Relaxed structures: In0.0625Ga0.9375As0.9375P0.0625/Al0.6875Ga0.3125As on In0.0625Al0.9375As(001)

Each layer is strained to the substrate's lattice, and an alloy is one quasirandom cell.

Bulk In0.0625Ga0.9375As0.9375P0.0625, strained in its (001) plane (In0.0625Ga0.9375As0.9375P0.0625), relaxed in r2SCAN+rVV10:
{"group": "Pm", "cell": {"a": 8.05, "b": 8.05, "c": 11.276, "beta": 90.0}, "sites": [["As", "1a", 0.2611, 0, 0.9303], ["As", "1a", 0.7387, 0, 0.9301], ["As", "1a", 0.75, 0, 0.4378], ["As", "1b", 0.2499, 0.5, 0.9377], ["As", "1b", 0.2517, 0.5, 0.4395], ["As", "1b", 0.7483, 0.5, 0.4397], ["As", "1b", 0.7502, 0.5, 0.9374], ["As", "2c", 0.0009, 0.2602, 0.196], ["As", "2c", 0.0011, 0.249, 0.6863], ["As", "2c", 0.499, 0.249, 0.1886], ["As", "2c", 0.4991, 0.2506, 0.6842], ["Ga", "1a", 0.006, 0, 0.5591], ["Ga", "1a", 0.4942, 0, 0.5589], ["Ga", "1a", 0.5, 0, 0.0623], ["Ga", "1b", 0.0003, 0.5, 0.5627], ["Ga", "1b", 0.0008, 0.5, 0.0641], ["Ga", "1b", 0.4993, 0.5, 0.0634], ["Ga", "1b", 0.4997, 0.5, 0.5626], ["Ga", "2c", 0.2519, 0.2464, 0.3179], ["Ga", "2c", 0.2519, 0.2521, 0.8103], ["Ga", "2c", 0.7479, 0.2515, 0.3148], ["Ga", "2c", 0.7483, 0.251, 0.8092], ["In", "1a", 0.9998, 0, 0.0626], ["P", "1a", 0.2502, 0, 0.4374]]}

Bulk Al0.6875Ga0.3125As, strained in its (001) plane (11 Al, 16 As and 5 Ga atoms), relaxed in r2SCAN+rVV10:
32
Lattice="8.0497 0 0 0 8.0497 0 0 0 11.2631" pbc="T T T"
Ga 4.026 0 0.701
Al 8.048 0.001 0.699
Al 4.027 4.023 0.706
Al 8.048 4.024 0.702
As 2.011 0 2.112
As 6.038 -0.001 2.114
As 2.012 4.025 2.11
As 6.038 4.026 2.111
Al 2.013 2.014 3.52
Al 6.037 2.015 3.52
Al 2.013 6.035 3.52
Al 6.036 6.035 3.52
As 0 2.011 4.928
As 4.025 2.01 4.929
As 4.026 6.039 4.927
As 8.049 6.039 4.927
Al 0.002 4.027 6.334
Ga 4.025 4.026 6.338
Al 0.001 8.048 6.338
Al 4.024 8.048 6.34
As 2.012 0.002 7.742
As 6.037 0 7.74
As 2.012 4.023 7.745
As 6.039 4.025 7.743
Al 2.013 2.009 9.151
Ga 6.036 2.011 9.153
Ga 2.013 6.039 9.15
Ga 6.036 6.04 9.151
As 0.002 2.014 10.559
As 4.023 2.015 10.559
As 0 6.036 10.561
As 4.025 6.035 10.561

A superlattice of the two layers (18 Al, 46 As, 28 Ga, 2 In and 2 P atoms), relaxed in r2SCAN:
96
Lattice="8.0497 0 0 0 8.0497 0 0 0 33.8099" pbc="T T T"
Ga 4.025 0.012 0.739
Ga 0 4.024 0.706
Ga 4.025 4.014 0.736
In 0 8.049 0.695
As 2 4.016 2.137
As 6.049 4.016 2.137
As 2.088 0.01 2.215
As 5.962 0.01 2.214
Ga 1.979 2.028 3.593
Ga 6.071 2.028 3.592
Ga 2.021 6.022 3.556
Ga 6.029 6.022 3.556
P 0 2.014 4.945
As 0 6.038 4.947
As 4.025 2.025 4.959
As 4.025 6.025 4.961
Ga 0 0.048 6.316
Ga 4.025 0.003 6.349
Ga 0 3.979 6.314
Ga 4.025 4.023 6.347
As 2.006 0.009 7.746
As 6.044 0.009 7.746
As 2.019 4.018 7.725
As 6.031 4.018 7.725
Ga 2.029 2.027 9.146
Ga 6.021 2.027 9.146
Ga 2.021 6.024 9.133
Ga 6.029 6.024 9.133
As 0 2.1 10.5
As 0 5.949 10.497
As 4.025 2.011 10.581
As 4.025 6.041 10.578
Ga 4.025 0.007 12.009
Ga 0 4.025 11.985
Ga 4.025 4.02 11.995
In 0 8.047 11.998
As 2.008 4.019 13.407
As 6.042 4.019 13.407
As 2.099 0.007 13.5
As 5.951 0.007 13.5
Ga 2.028 6.018 14.838
Ga 6.022 6.018 14.838
Ga 1.989 2.033 14.868
Ga 6.061 2.033 14.868
P 0 2.017 16.212
As 0 6.035 16.224
As 4.025 2.039 16.256
As 4.025 6.009 16.26
Al 0 0.048 17.574
Ga 4.025 0.003 17.622
Al 0 3.978 17.582
Al 4.025 4.021 17.677
As 1.997 0.009 19.013
As 6.052 0.009 19.013
As 1.988 4.015 19.029
As 6.061 4.015 19.029
Al 2.009 2.01 20.436
Al 6.041 2.01 20.436
Al 1.999 6.039 20.417
Al 6.051 6.039 20.416
As 0 2.008 21.844
As 4.025 2.008 21.835
As 4.026 6.039 21.811
As 8.048 6.04 21.837
Al 0.002 4.027 23.239
Ga 4.025 4.03 23.239
Al 0.001 8.046 23.244
Al 4.024 8.042 23.238
As 2.011 4.023 24.649
As 6.039 4.026 24.647
As 2.012 8.049 24.639
As 6.038 8.047 24.638
Al 2.01 2.004 26.049
Ga 6.037 2.007 26.052
Ga 2.011 6.041 26.052
Ga 6.038 6.042 26.053
As 4.022 2.003 27.448
As 0.002 2.01 27.466
As 0 6.039 27.468
As 4.025 6.045 27.452
Al 4.027 4.022 28.829
Ga 4.026 -0.001 28.87
Al 8.048 0 28.876
Al 8.048 4.025 28.869
As 2.038 4.026 30.244
As 6.012 4.028 30.246
As 2.014 8.048 30.29
As 6.035 8.047 30.291
Al 2.036 2.032 31.668
Al 6.014 2.033 31.669
Al 2.041 6.017 31.676
Al 6.009 6.018 31.677
As 0 2.109 33.008
As 0 5.939 33.01
As 4.025 2.014 33.113
As 4.024 6.037 33.134
